Relaxed crystal structures

Sr2CrN3 (P-1), relaxed in PBE:
{"group": "P-1", "cell": {"a": 5.768, "b": 5.989, "c": 6.675, "alpha": 72.83, "beta": 67.82, "gamma": 64.19}, "sites": [["Sr", "2i", 0.0857, 0.1846, 0.1708], ["Sr", "2i", 0.3416, 0.5555, 0.3028], ["Cr", "2i", 0.361, 0.0576, 0.6824], ["N", "2i", 0.1285, 0.3538, 0.7387], ["N", "2i", 0.311, 0.9131, 0.4932], ["N", "2i", 0.4022, 0.8378, 0.9103]]}
